Relaxed surfaces of ZrFe2 (Fd-3m)

Miller indices refer to the conventional cell with roughly a = 7.1 Å. A slab's termination, or an adsorbate's site, needn't be the most stable one. Unless it was free, the lattice is the bulk crystal's, which may come from another functional.

A (331) slab (28 Fe and 14 Zr atoms, net moment 53.2 μB), relaxed in r2SCAN with the first 16 atoms held:
42
Lattice="5.0211 0 0 2.5105 10.9432 0 0 0 26.1997" pbc="T T F"
Zr 1.255 4.32 10.962
Fe 2.511 1.728 11.573
Fe 5.021 1.728 11.573
Fe 6.276 7.199 11.573
Zr 6.276 10.079 12.184
Fe 3.766 3.744 12.387
Zr 3.766 8.351 12.591
Fe 1.255 0.288 13.202
Fe 2.511 5.76 13.202
Fe 5.021 5.76 13.202
Zr 1.255 3.168 13.813
Fe 6.276 7.775 14.016
Zr 3.766 1.44 14.22
Fe 3.766 4.32 14.831
Fe 2.511 9.791 14.831
Fe 5.021 9.791 14.831
Fe 3.766 2.641 7.629
Zr 3.766 7.226 7.832
Fe 2.532 4.663 8.388
Fe 5 4.663 8.388
Fe 3.766 10.087 8.431
Zr 1.255 2.055 8.889
Fe 6.276 6.635 9.126
Zr 3.766 0.202 9.276
Fe 3.766 3.15 9.946
Fe 2.508 8.625 9.945
Fe 5.024 8.625 9.945
Zr 3.766 6.053 10.595
Fe 3.766 10.662 10.749
Zr 3.766 7.215 15.438
Fe 1.255 0.847 15.636
Zr 6.276 5.475 15.807
Fe 2.513 2.87 16.438
Fe 5.019 2.87 16.438
Fe 6.276 8.404 16.498
Zr 3.766 0.408 17.116
Fe 3.766 4.838 17.237
Zr 3.766 9.493 17.49
Fe 1.255 1.329 17.991
Fe 2.506 6.796 17.952
Fe 5.025 6.796 17.952
Zr 1.255 4.143 18.51

A (311) slab (20 Fe and 10 Zr atoms, net moment 38.4 μB), relaxed in r2SCAN with the first 11 atoms held:
30
Lattice="5.0211 0 0 -2.5105 8.3265 0 0 0 24.9021" pbc="T T F"
Fe 1.255 1.892 10.711
Fe 0 6.056 10.711
Fe 2.511 6.056 10.711
Zr 3.766 0.378 10.979
Fe 1.255 4.163 11.782
Zr -1.255 7.948 12.585
Fe 0 2.271 12.852
Fe 2.511 2.271 12.852
Fe 1.255 6.434 12.852
Zr -1.255 4.92 13.12
Fe 3.766 0.378 13.923
Fe 3.766 3.386 7.663
Zr 1.255 7.252 8.279
Fe -0.031 1.513 8.646
Fe 2.542 1.513 8.646
Fe -1.255 5.652 8.605
Zr 1.255 4.132 8.808
Fe -1.255 7.938 9.631
Zr 3.766 3.413 10.469
Zr 1.255 4.171 14.708
Fe 3.766 2.65 14.983
Fe 0.012 6.822 15.002
Fe 2.498 6.822 15.002
Zr 1.255 1.13 15.247
Fe -1.255 4.942 16.063
Zr 3.766 0.408 16.883
Fe 0.008 3.074 17.014
Fe 2.503 3.074 17.014
Fe -1.255 7.219 17.032
Zr 1.255 5.674 17.379

A (221) slab (36 Fe and 18 Zr atoms, net moment 69.2 μB), relaxed in r2SCAN with the first 21 atoms held:
54
Lattice="5.0211 0 0 0 15.0632 0 0 0 25.3554" pbc="T T F"
Zr 1.255 9.205 10.755
Fe 0 0.837 11.05
Fe 2.511 0.837 11.05
Zr 3.766 7.532 11.346
Fe 3.766 2.929 11.642
Fe 3.766 10.461 11.642
Zr 3.766 13.39 11.938
Fe 0 5.021 12.234
Fe 2.511 5.021 12.234
Zr 1.255 11.716 12.53
Fe 1.255 7.113 12.826
Fe 1.255 14.645 12.826
Zr 1.255 2.511 13.122
Fe 0 9.205 13.417
Fe 2.511 9.205 13.417
Zr 3.766 0.837 13.713
Fe 3.766 3.766 14.009
Fe 3.766 11.297 14.009
Zr 3.766 6.695 14.305
Fe 0 13.39 14.601
Fe 2.511 13.39 14.601
Fe 0.055 3.343 7.674
Fe 2.455 3.343 7.674
Zr 1.255 10.08 7.897
Fe 1.255 5.469 8.133
Fe 1.255 13 8.191
Zr 1.255 0.809 8.422
Fe 0.027 7.612 8.737
Fe 2.484 7.612 8.737
Zr 3.766 14.074 8.957
Fe 3.766 2.031 9.251
Fe 3.766 9.64 9.261
Zr 3.766 5.076 9.438
Fe 0 11.699 9.871
Fe 2.511 11.699 9.871
Zr 1.255 3.353 10.193
Fe 1.255 6.279 10.452
Fe 1.255 13.808 10.466
Zr 1.255 5.003 14.862
Fe 1.255 0.408 15.163
Fe 1.255 7.94 15.192
Zr 1.255 10.874 15.476
Fe 2.511 2.517 15.769
Fe 5.021 2.517 15.769
Zr 3.766 9.153 16.158
Fe 3.766 12.206 16.33
Fe 3.766 4.586 16.377
Zr 3.766 0.141 16.685
Fe 0.02 6.608 16.908
Fe 2.491 6.608 16.908
Zr 1.255 13.43 17.169
Fe 1.255 1.164 17.435
Fe 1.255 8.714 17.424
Zr 1.255 4.075 17.723

A (211) slab (32 Fe and 16 Zr atoms, net moment 61.9 μB), relaxed in r2SCAN with the first 18 atoms held:
48
Lattice="5.0211 0 0 0 12.2991 0 0 0 25.8709" pbc="T T F"
Fe 1.255 4.1 11.124
Zr 1.255 8.712 11.124
Fe 3.766 10.249 11.124
Zr 1.255 11.787 11.124
Fe 0 2.05 11.848
Fe 2.511 2.05 11.848
Fe 3.766 0 12.573
Zr 3.766 4.612 12.573
Fe 1.255 6.15 12.573
Zr 3.766 7.687 12.573
Fe 0 10.249 13.298
Fe 2.511 10.249 13.298
Zr 1.255 0.512 14.023
Fe 3.766 2.05 14.023
Zr 1.255 3.587 14.023
Fe 1.255 8.199 14.023
Fe 0 6.15 14.747
Fe 2.511 6.15 14.747
Fe 0.037 2.088 7.655
Fe 2.474 2.088 7.655
Zr 1.255 7.785 8.198
Zr 1.255 4.649 8.26
Fe 3.766 6.186 8.325
Fe 1.255 12.255 8.253
Fe 0.037 10.223 9.015
Fe 2.474 10.223 9.015
Zr 3.766 0.44 9.527
Fe 1.255 2.042 9.689
Zr 3.766 3.593 9.688
Fe 3.766 8.216 9.665
Fe 0.013 6.161 10.387
Fe 2.497 6.161 10.387
Zr 3.766 11.796 15.447
Fe 3.766 4.101 15.498
Zr 3.766 8.704 15.453
Fe 1.255 10.251 15.452
Fe 2.523 2.036 16.198
Fe 5.009 2.036 16.198
Zr 1.255 4.594 16.876
Fe 3.766 6.146 16.937
Fe 1.255 12.293 16.918
Zr 1.255 7.737 16.988
Fe 2.544 10.264 17.555
Fe 4.988 10.264 17.555
Fe 3.766 8.255 18.222
Fe 1.255 2.066 18.275
Zr 3.766 3.537 18.266
Zr 3.766 0.428 18.361

A (531) slab (36 Fe and 18 Zr atoms, net moment 68.5 μB), relaxed in r2SCAN with the first 18 atoms held:
54
Lattice="8.6968 0 0 -1.4495 8.5751 0 0 0 25.3523" pbc="T T F"
Fe 0 2.205 11.101
Fe -0.725 6.493 11.101
Fe 3.624 6.493 11.101
Zr 2.899 1.96 11.551
Fe 1.449 7.595 11.701
Zr 1.449 4.655 11.851
Fe 0.725 0.123 12.301
Fe 5.073 0.123 12.301
Fe 4.348 4.41 12.301
Zr 7.247 4.165 12.751
Fe 7.247 1.225 12.901
Zr 5.798 6.86 13.051
Fe 0.725 2.328 13.501
Fe 5.073 2.328 13.501
Fe 0 6.615 13.501
Zr 2.899 6.37 13.951
Fe 2.899 3.43 14.101
Zr 2.899 0.49 14.251
Fe 3.082 4.159 7.598
Fe 2.25 8.489 7.632
Fe 6.465 8.449 7.67
Zr 5.873 3.897 7.957
Fe 5.833 0.99 8.222
Zr 4.342 6.643 8.297
Fe 3.68 2.097 8.756
Fe 7.944 2.071 8.769
Fe 7.188 6.395 8.753
Zr 1.377 6.053 9.075
Fe 1.464 3.2 9.322
Zr 1.455 0.303 9.354
Fe 3.634 4.291 9.895
Fe 7.948 4.283 9.884
Fe 2.897 8.555 9.911
Zr 5.808 8.337 10.396
Fe 5.79 5.384 10.501
Zr 5.802 2.464 10.683
Fe 5.787 0.247 14.69
Fe 0.74 4.536 14.721
Fe 5.072 4.521 14.699
Zr -1.444 8.558 15.11
Fe 7.256 5.639 15.271
Zr 7.242 2.682 15.415
Fe 1.462 2.463 15.94
Fe 5.063 6.725 15.874
Fe 0.715 6.704 15.96
Zr 4.346 2.17 16.406
Fe 2.876 7.84 16.407
Zr 3.022 4.962 16.655
Fe 2.127 0.32 17.017
Fe 6.524 0.328 17.006
Fe 5.922 4.637 17.027
Zr 0.012 4.466 17.423
Fe -0.057 1.39 17.48
Zr 7.05 7.106 17.768

A (110) slab (40 Fe and 20 Zr atoms, net moment 76.3 μB), relaxed in r2SCAN with the first 16 atoms held:
60
Lattice="5.0211 0 0 0 14.2017 0 0 0 27.5527" pbc="T T F"
Fe 3.766 1.775 12.521
Fe 1.255 5.326 12.521
Fe 3.766 8.876 12.521
Fe 1.255 12.427 12.521
Fe 0 0 13.776
Fe 2.511 0 13.776
Zr 1.255 2.663 13.776
Zr 3.766 4.438 13.776
Fe 0 7.101 13.776
Fe 2.511 7.101 13.776
Zr 1.255 9.764 13.776
Zr 3.766 11.539 13.776
Fe 3.766 1.775 15.032
Fe 1.255 5.326 15.032
Fe 3.766 8.876 15.032
Fe 1.255 12.427 15.032
Fe 3.766 1.768 7.646
Fe 1.255 5.333 7.646
Zr 1.255 2.606 8.731
Zr 3.766 4.495 8.731
Fe 0.015 7.106 8.838
Fe 2.496 7.106 8.838
Zr 1.255 9.707 8.761
Zr 3.766 11.592 8.764
Fe 2.525 14.196 8.838
Fe 5.006 14.196 8.838
Fe 3.766 8.904 9.945
Fe 1.255 12.397 9.946
Fe 3.766 1.783 10.018
Fe 1.255 5.318 10.016
Fe 0 10.65 11.237
Fe 2.51 10.65 11.237
Zr 1.255 0.881 11.283
Fe 0 3.551 11.253
Fe 2.511 3.551 11.253
Zr 3.766 6.22 11.282
Zr 1.255 8.006 11.286
Zr 3.766 13.296 11.287
Zr 1.255 0.894 16.258
Fe 2.513 3.55 16.311
Fe 5.018 3.55 16.311
Zr 3.766 6.21 16.284
Zr 1.255 7.99 16.285
Fe 0.003 10.652 16.31
Fe 2.508 10.652 16.31
Zr 3.766 13.308 16.26
Fe 3.766 1.774 17.528
Fe 1.255 12.428 17.528
Fe 1.255 5.274 17.587
Fe 3.766 8.926 17.586
Fe 0 0 18.742
Fe 2.511 0 18.742
Fe 0 7.1 18.657
Fe 2.51 7.1 18.657
Zr 1.255 2.558 18.831
Zr 3.766 4.444 18.797
Zr 1.255 9.756 18.796
Zr 3.766 11.642 18.829
Fe 3.766 1.786 19.928
Fe 1.255 12.416 19.924

A (531) slab (36 Fe and 18 Zr atoms, net moment 68.8 μB), relaxed in r2SCAN with the first 21 atoms held:
54
Lattice="8.6968 0 0 -1.4495 8.5751 0 0 0 25.8024" pbc="T T F"
Fe 1.449 2.45 11.101
Fe 0.725 6.738 11.101
Fe 5.073 6.738 11.101
Zr 4.348 2.205 11.551
Fe 2.899 7.84 11.701
Zr 2.899 4.9 11.851
Fe 2.174 0.368 12.301
Fe 6.523 0.368 12.301
Fe 5.798 4.655 12.301
Zr 0 4.41 12.751
Fe 0 1.47 12.901
Zr 7.247 7.105 13.051
Fe 2.174 2.573 13.501
Fe 6.523 2.573 13.501
Fe 1.449 6.86 13.501
Zr 4.348 6.615 13.951
Fe 4.348 3.675 14.101
Zr 4.348 0.735 14.251
Fe 7.247 0.49 14.702
Fe 2.174 4.778 14.702
Fe 6.523 4.778 14.702
Fe 5.116 0.085 7.649
Zr 7.353 4.147 8.02
Fe 7.252 1.258 8.233
Zr 5.79 6.904 8.345
Fe 5.111 2.348 8.768
Fe 0.668 2.361 8.789
Fe -0.101 6.607 8.781
Zr 2.815 6.332 9.132
Zr 2.91 0.54 9.371
Fe 2.907 3.424 9.381
Fe 5.073 4.561 9.81
Fe 5.786 0.244 9.923
Fe 0.721 4.532 9.906
Zr 0.019 0.008 10.398
Fe 7.233 5.624 10.504
Zr 7.238 2.71 10.691
Zr 1.45 0.231 15.12
Fe 0.016 5.878 15.295
Zr 0.004 2.925 15.406
Fe 2.931 2.737 15.939
Fe 2.154 6.975 15.895
Fe 6.54 6.98 15.908
Zr 5.799 2.41 16.41
Fe 4.32 8.08 16.471
Zr 4.445 5.256 16.704
Fe 3.557 0.585 17.005
Fe 7.975 0.594 17.025
Fe 7.329 4.854 17.043
Zr 1.454 4.617 17.508
Fe 1.398 1.669 17.561
Zr -0.086 7.35 17.831
Fe 8.03 2.815 18.125
Fe 2.734 7.104 18.19

A (221) slab (36 Fe and 18 Zr atoms, net moment 69.2 μB), relaxed in r2SCAN with the first 21 atoms held:
54
Lattice="5.0211 0 0 0 15.0632 0 0 0 25.9472" pbc="T T F"
Fe 1.255 0.418 11.05
Fe 1.255 7.95 11.05
Zr 1.255 10.879 11.346
Fe 0 2.511 11.642
Fe 2.511 2.511 11.642
Zr 3.766 9.205 11.938
Fe 3.766 4.603 12.234
Fe 3.766 12.134 12.234
Zr 3.766 0 12.53
Fe 0 6.695 12.826
Fe 2.511 6.695 12.826
Zr 1.255 13.39 13.122
Fe 1.255 1.255 13.417
Fe 1.255 8.787 13.417
Zr 1.255 4.184 13.713
Fe 0 10.879 14.009
Fe 2.511 10.879 14.009
Zr 3.766 2.511 14.305
Fe 3.766 5.439 14.601
Fe 3.766 12.971 14.601
Zr 3.766 8.368 14.897
Fe 3.766 2.884 7.68
Fe 0.025 4.983 8.194
Fe 2.486 4.983 8.194
Zr 1.255 11.755 8.485
Fe 1.255 7.092 8.727
Fe 1.255 14.646 8.794
Zr 1.255 2.497 8.991
Fe 0.03 9.277 9.335
Fe 2.48 9.277 9.335
Zr 3.766 0.693 9.523
Fe 3.766 11.307 9.847
Fe 3.766 3.746 9.881
Zr 3.766 6.771 10.02
Fe 2.512 13.364 10.459
Fe 5.02 13.364 10.459
Zr 1.255 5.037 10.769
Fe 0.003 0.012 15.201
Fe 2.507 0.012 15.201
Zr 1.255 6.686 15.457
Fe 1.255 2.082 15.755
Fe 1.255 9.65 15.823
Zr 1.255 12.571 16.042
Fe 2.513 4.174 16.353
Fe 5.018 4.174 16.353
Zr 3.766 10.854 16.709
Fe 3.766 6.212 16.944
Fe 3.766 13.874 16.943
Zr 3.766 1.816 17.292
Fe 0.005 8.232 17.443
Fe 2.506 8.232 17.443
Zr 1.255 0.044 17.775
Fe 1.255 2.778 18.043
Zr 1.255 5.641 18.283

A (211) slab (32 Fe and 16 Zr atoms, net moment 61.9 μB), relaxed in r2SCAN with the first 16 atoms held:
48
Lattice="5.0211 0 0 0 12.2991 0 0 0 26.5957" pbc="T T F"
Fe 1.255 4.1 11.848
Zr 1.255 8.712 11.848
Fe 3.766 10.249 11.848
Zr 1.255 11.787 11.848
Fe 0 2.05 12.573
Fe 2.511 2.05 12.573
Fe 3.766 0 13.298
Zr 3.766 4.612 13.298
Fe 1.255 6.15 13.298
Zr 3.766 7.687 13.298
Fe 0 10.249 14.023
Fe 2.511 10.249 14.023
Zr 1.255 0.512 14.747
Fe 3.766 2.05 14.747
Zr 1.255 3.587 14.747
Fe 1.255 8.199 14.747
Fe 3.766 4.118 7.679
Fe 0.003 2.114 8.328
Fe 2.508 2.114 8.328
Zr 1.255 4.638 8.938
Zr 1.255 7.786 8.918
Fe 1.255 0.005 8.992
Fe 3.766 6.144 8.988
Fe 0.039 10.226 9.733
Fe 2.472 10.226 9.733
Zr 3.766 0.436 10.266
Fe 1.255 2.057 10.403
Zr 3.766 3.575 10.428
Fe 3.766 8.212 10.38
Fe 0.01 6.165 11.106
Fe 2.501 6.165 11.106
Fe 0.006 6.167 15.483
Fe 2.504 6.167 15.483
Fe 3.766 4.1 16.196
Zr 3.766 8.7 16.195
Fe 1.255 10.255 16.186
Zr 3.766 11.798 16.18
Fe 2.522 2.056 16.916
Fe 5.01 2.056 16.916
Fe 1.255 0.035 17.648
Zr 1.255 4.615 17.584
Fe 3.766 6.123 17.63
Zr 1.255 7.731 17.707
Fe 2.52 10.323 18.253
Fe 5.011 10.323 18.253
Fe 1.255 2.123 18.999
Zr 3.766 3.584 18.998
Zr 3.766 0.517 19.062
